Relaxed structures: F-43m ZnS(100) on C2221 Y3TaO7(010)

4 cells of ZnS(100) on 1 of Y3TaO7(010), with [01-1] along [001]; the film is strained by −1.9% and −2.2% in the plane and +2.5% along its normal. The learned potential PET-MAD placed the film on the substrate, for up to three pairs of terminations. DFT then relaxed up to 6 Å on each side of the interface, with the rest of the substrate held and the rest of the film rigid, and the same atoms of each slab alone.

The interface (56 O, 28 S, 8 Ta, 24 Y and 28 Zn atoms), relaxed in r2SCAN+rVV10:
144
Lattice="7.4245 0 0 0 7.4513 0 0 0 56" pbc="T T F"
O 1.857 7.445 7.478
Y 1.898 1.614 8.756
Y 1.816 5.825 8.759
O 1.857 3.72 9.505
O 3.884 1.573 9.805
O 7.311 1.581 9.765
O 3.827 5.861 9.77
O 7.254 5.867 9.812
O 1.857 7.448 10.381
Ta 3.769 0.025 10.944
Ta 7.372 7.423 10.944
Y 0.109 3.518 11.027
Y 3.6 3.925 11.032
O 5.569 7.449 11.712
O 5.569 3.727 12.122
O 0.178 1.525 12.317
O 3.531 5.932 12.322
O 3.42 1.295 12.405
O 1.853 3.727 12.385
O 0.297 6.171 12.414
Y 5.521 1.727 13.42
Y 5.618 5.725 13.418
Y 1.804 1.944 13.785
Y 1.91 5.505 13.79
O 5.568 0 14.787
O 1.856 0 14.888
O 7.117 2.353 14.904
O 4.02 5.098 14.904
O 3.9 2.202 14.951
O 7.236 5.249 14.951
O 1.856 3.726 15.535
Y 3.712 0.195 16.239
Ta 0 3.718 16.239
Ta 3.712 3.733 16.239
Y 0 7.256 16.239
O 5.568 3.726 16.944
O 3.524 2.202 17.527
O 0.188 5.249 17.527
O 5.568 0 17.59
O 0.308 2.353 17.574
O 3.405 5.098 17.574
O 1.856 0 17.692
Y 5.622 1.991 18.672
Y 5.515 5.46 18.672
Y 1.91 1.735 19.04
Y 1.802 5.716 19.04
O 5.568 3.726 20.02
O 4.02 1.372 20.137
O 1.856 3.726 20.121
O 7.117 6.079 20.137
O 7.236 1.524 20.184
O 3.9 5.928 20.184
O 1.856 0 20.768
Ta 3.712 0.008 21.472
Y 0 3.531 21.472
Y 3.712 3.921 21.472
Ta 0 7.444 21.472
O 5.568 0 22.177
O 3.405 1.372 22.807
O 0.188 1.524 22.76
O 5.568 3.726 22.823
O 3.524 5.928 22.76
O 0.308 6.079 22.807
O 1.856 3.726 22.925
Y 5.515 1.775 23.886
Y 5.625 5.672 23.912
Y 1.799 2.006 24.289
Y 1.907 5.446 24.296
O 7.112 2.524 25.22
O 5.603 0.016 25.283
O 3.897 2.201 25.382
O 4.011 5.065 25.366
O 7.253 5.244 25.371
O 1.866 0 25.552
O 1.863 3.71 26.034
Y 3.844 0.229 26.606
Ta 0.027 3.687 26.742
Y 7.336 7.21 26.668
Ta 3.669 3.739 26.792
O 5.569 3.709 27.35
O 0.148 2.055 27.788
O 3.643 2.102 27.949
O 0.113 5.308 27.906
O 3.523 5.184 28.023
O 5.566 7.396 28.123
Y 5.639 1.989 28.956
Y 5.528 5.376 28.988
O 6.232 3.69 30.047
Zn 0.392 3.72 31.032
S 0.709 1.633 31.682
S 4.376 2.07 31.728
S 4.372 5.33 31.748
S 0.707 5.798 31.694
Zn 4.124 7.427 31.84
Zn 2.427 1.902 33.14
Zn 6.327 1.856 33.094
Zn 6.33 5.559 33.107
Zn 2.416 5.508 33.154
S 6.265 3.704 34.504
S 2.56 7.433 34.504
S 6.236 7.436 34.496
S 2.526 3.702 34.553
Zn 0.662 3.705 35.91
Zn 4.417 3.706 35.889
Zn 0.676 7.432 35.879
Zn 4.403 7.432 35.899
S 0.684 1.843 37.266
S 4.397 1.843 37.266
S 0.684 5.569 37.266
S 4.397 5.569 37.266
Zn 2.54 1.843 38.647
Zn 6.253 1.843 38.647
Zn 2.54 5.569 38.647
Zn 6.253 5.569 38.647
S 2.541 3.706 40.019
S 6.253 3.706 40.019
S 2.541 7.432 40.019
S 6.253 7.432 40.019
Zn 0.684 3.706 41.4
Zn 4.396 3.706 41.4
Zn 0.684 7.432 41.4
Zn 4.396 7.432 41.4
S 0.684 1.843 42.772
S 4.397 1.843 42.772
S 0.684 5.569 42.772
S 4.397 5.569 42.772
Zn 2.541 1.844 44.13
Zn 6.253 5.57 44.13
Zn 6.253 1.843 44.151
Zn 2.541 5.569 44.151
S 2.538 3.691 45.519
S 6.251 3.723 45.519
S 2.539 7.449 45.519
S 6.25 7.417 45.519
Zn 0.682 3.709 46.905
Zn 4.395 3.708 46.905
Zn 0.683 7.433 46.905
Zn 4.394 7.435 46.905
S 0.44 1.845 48.324
S 4.635 1.845 48.329
S 0.923 5.571 48.329
S 4.152 5.571 48.324
Zn 2.537 1.845 48.553
Zn 6.249 5.57 48.553

The strained slab of F-43m ZnS(100) alone (28 S and 28 Zn atoms), relaxed in r2SCAN+rVV10:
56
Lattice="7.4245 0 0 0 7.4513 0 0 0 30.24" pbc="T T F"
Zn 0.677 3.707 6.564
Zn 4.389 7.433 6.563
S 0.678 1.602 6.803
S 4.391 2.087 6.803
S 4.391 5.328 6.803
S 0.678 5.812 6.803
Zn 2.535 1.844 8.227
Zn 6.247 1.843 8.227
Zn 2.534 5.569 8.227
Zn 6.247 5.569 8.227
S 2.522 3.706 9.616
S 6.26 3.706 9.616
S 2.548 7.432 9.616
S 6.234 7.432 9.617
Zn 0.679 3.706 11.004
Zn 4.391 3.706 10.986
Zn 0.679 7.431 10.986
Zn 4.391 7.431 11.004
S 0.679 1.843 12.366
S 4.391 1.843 12.366
S 0.679 5.569 12.366
S 4.391 5.569 12.366
Zn 2.535 1.843 13.747
Zn 6.247 1.843 13.747
Zn 2.535 5.569 13.747
Zn 6.247 5.569 13.747
S 2.535 3.706 15.119
S 6.247 3.706 15.119
S 2.535 7.431 15.119
S 6.247 7.431 15.119
Zn 0.679 3.706 16.5
Zn 4.391 3.706 16.5
Zn 0.679 7.431 16.5
Zn 4.391 7.431 16.5
S 0.679 1.843 17.872
S 4.391 1.843 17.872
S 0.679 5.569 17.872
S 4.391 5.569 17.872
Zn 2.535 1.844 19.231
Zn 6.247 5.57 19.231
Zn 6.248 1.843 19.251
Zn 2.535 5.569 19.251
S 2.533 3.691 20.619
S 6.245 3.723 20.619
S 2.533 7.448 20.619
S 6.245 7.416 20.619
Zn 0.677 3.709 22.005
Zn 4.389 3.707 22.005
Zn 0.677 7.433 22.005
Zn 4.389 7.435 22.005
S 0.434 1.845 23.424
S 4.629 1.845 23.429
S 0.917 5.571 23.429
S 4.146 5.57 23.424
Zn 2.531 1.844 23.654
Zn 6.243 5.57 23.654

The interface (56 O, 28 S, 8 Ta, 24 Y and 28 Zn atoms), relaxed in r2SCAN+rVV10:
144
Lattice="7.4245 0 0 0 7.4513 0 0 0 56" pbc="T T F"
O 1.857 7.445 6.693
Y 1.898 1.614 7.972
Y 1.816 5.825 7.974
O 1.857 3.72 8.72
O 3.884 1.573 9.02
O 7.311 1.581 8.98
O 3.827 5.861 8.985
O 7.254 5.867 9.028
O 1.857 7.448 9.596
Ta 3.769 0.025 10.159
Y 0.109 3.518 10.242
Y 3.6 3.925 10.247
Ta 7.372 7.423 10.159
O 5.569 7.449 10.928
O 5.569 3.727 11.337
O 0.178 1.525 11.533
O 3.531 5.932 11.537
O 3.42 1.295 11.62
O 1.853 3.727 11.6
O 0.297 6.171 11.629
Y 5.521 1.727 12.635
Y 5.618 5.725 12.634
Y 1.804 1.944 13.001
Y 1.91 5.505 13.005
O 5.568 0 14.002
O 1.856 0 14.103
O 7.117 2.353 14.119
O 4.02 5.098 14.119
O 3.9 2.202 14.166
O 7.236 5.249 14.166
O 1.856 3.726 14.75
Y 3.712 0.195 15.454
Ta 0 3.718 15.454
Ta 3.712 3.733 15.454
Y 0 7.256 15.454
O 5.568 3.726 16.159
O 3.524 2.202 16.742
O 0.188 5.249 16.742
O 5.568 0 16.805
O 0.308 2.353 16.789
O 3.405 5.098 16.789
O 1.856 0 16.907
Y 5.622 1.991 17.887
Y 5.515 5.46 17.887
Y 1.91 1.735 18.255
Y 1.802 5.716 18.255
O 5.568 3.726 19.235
O 1.856 3.726 19.337
O 4.02 1.372 19.353
O 7.236 1.524 19.4
O 3.9 5.928 19.4
O 7.117 6.079 19.353
O 1.856 0 19.983
Ta 3.712 0.008 20.688
Y 0 3.531 20.688
Y 3.712 3.921 20.688
Ta 0 7.444 20.688
O 5.568 0 21.392
O 3.405 1.372 22.023
O 0.188 1.524 21.976
O 5.568 3.726 22.039
O 3.524 5.928 21.976
O 0.308 6.079 22.023
O 1.856 3.726 22.14
Y 5.51 1.783 23.111
Y 5.625 5.67 23.106
Y 1.802 2.01 23.513
Y 1.91 5.442 23.511
O 5.56 7.449 24.448
O 7.112 2.465 24.523
O 4.025 4.968 24.504
O 3.892 2.224 24.602
O 7.242 5.231 24.598
O 1.856 0.001 24.735
O 1.854 3.73 25.312
Y 3.828 0.231 25.833
Y 7.302 7.228 25.819
Ta 0.024 3.699 26.01
Ta 3.687 3.761 26.003
O 5.566 3.732 26.67
O 0.124 2.131 27.121
O 3.594 5.354 27.093
O 5.573 0.014 27.204
O 3.66 2.116 27.157
O 0.048 5.35 27.152
Y 5.615 1.992 28.207
Y 5.519 5.483 28.199
S 1.844 3.72 29.658
O 5.559 3.747 29.804
S 5.55 0.011 30.142
Zn 3.757 3.738 30.811
Zn 7.358 3.765 30.815
Zn 7.113 0.031 31.749
Zn 3.991 0.027 31.754
S 3.695 2.043 32.615
S 7.413 2.046 32.611
S 3.693 5.456 32.606
S 7.414 5.463 32.61
Zn 1.84 1.924 33.997
Zn 5.556 1.929 34.007
Zn 1.843 5.572 33.994
Zn 5.551 5.571 34.005
S 1.841 0.022 35.337
S 5.553 0.024 35.349
S 1.841 3.749 35.408
S 5.553 3.75 35.407
Zn 3.697 0.023 36.755
Zn 7.41 0.023 36.755
Zn 3.697 3.749 36.755
Zn 7.41 3.749 36.755
S 3.697 1.886 38.127
S 7.41 1.886 38.127
S 3.697 5.612 38.127
S 7.41 5.612 38.127
Zn 1.841 1.886 39.508
Zn 5.553 1.886 39.508
Zn 1.841 5.612 39.508
Zn 5.553 5.612 39.508
S 1.841 0.023 40.88
S 5.553 0.023 40.88
S 1.841 3.749 40.88
S 5.553 3.749 40.88
Zn 3.697 0.023 42.261
Zn 7.41 0.023 42.261
Zn 3.697 3.749 42.261
Zn 7.41 3.749 42.261
S 3.695 1.886 43.645
S 7.407 1.887 43.618
S 3.695 5.612 43.618
S 7.407 5.612 43.645
Zn 1.815 1.889 45.009
Zn 5.575 1.889 45.011
Zn 1.862 5.614 45.011
Zn 5.527 5.615 45.009
S 1.836 0.026 46.391
S 5.551 0.026 46.393
S 1.839 3.751 46.393
S 5.548 3.752 46.391
Zn 3.694 0.456 47.702
Zn 3.696 3.317 47.702
Zn 7.406 4.181 47.702
Zn 7.408 7.043 47.702
S 3.693 1.885 49.324
S 7.405 5.611 49.324

The strained slab of F-43m ZnS(100) alone (28 S and 28 Zn atoms), relaxed in r2SCAN+rVV10:
56
Lattice="7.4245 0 0 0 7.4513 0 0 0 33.6" pbc="T T F"
S 5.548 0.017 6.96
S 1.835 3.742 6.961
Zn 4.128 0.018 8.598
Zn 6.965 0.018 8.6
Zn 0.416 3.743 8.598
Zn 3.253 3.744 8.6
S 3.692 1.881 9.91
S 7.404 1.881 9.91
S 3.691 5.606 9.91
S 7.404 5.606 9.91
Zn 1.836 1.857 11.3
Zn 5.548 1.903 11.3
Zn 1.835 5.628 11.3
Zn 5.548 5.583 11.3
S 1.836 0.017 12.681
S 5.549 0.017 12.662
S 1.836 3.743 12.662
S 5.549 3.743 12.681
Zn 3.693 0.017 14.05
Zn 7.405 0.017 14.05
Zn 3.693 3.742 14.05
Zn 7.405 3.742 14.05
S 3.693 1.879 15.422
S 7.405 1.879 15.422
S 3.693 5.605 15.422
S 7.405 5.605 15.422
Zn 1.836 1.88 16.802
Zn 5.549 1.88 16.802
Zn 1.836 5.605 16.802
Zn 5.549 5.605 16.802
S 1.837 0.017 18.174
S 5.549 0.017 18.174
S 1.837 3.742 18.174
S 5.549 3.742 18.174
Zn 3.693 0.017 19.555
Zn 7.405 0.017 19.555
Zn 3.693 3.742 19.555
Zn 7.405 3.742 19.555
S 3.69 1.88 20.939
S 7.402 1.88 20.912
S 3.69 5.606 20.912
S 7.402 5.605 20.939
Zn 1.811 1.883 22.303
Zn 5.57 1.882 22.305
Zn 1.858 5.608 22.305
Zn 5.523 5.608 22.303
S 1.831 0.02 23.685
S 5.546 0.019 23.687
S 1.834 3.745 23.687
S 5.543 3.745 23.685
Zn 3.689 0.449 24.996
Zn 3.691 3.31 24.996
Zn 7.401 4.175 24.996
Zn 7.403 7.036 24.996
S 3.688 1.879 26.618
S 7.4 5.604 26.618
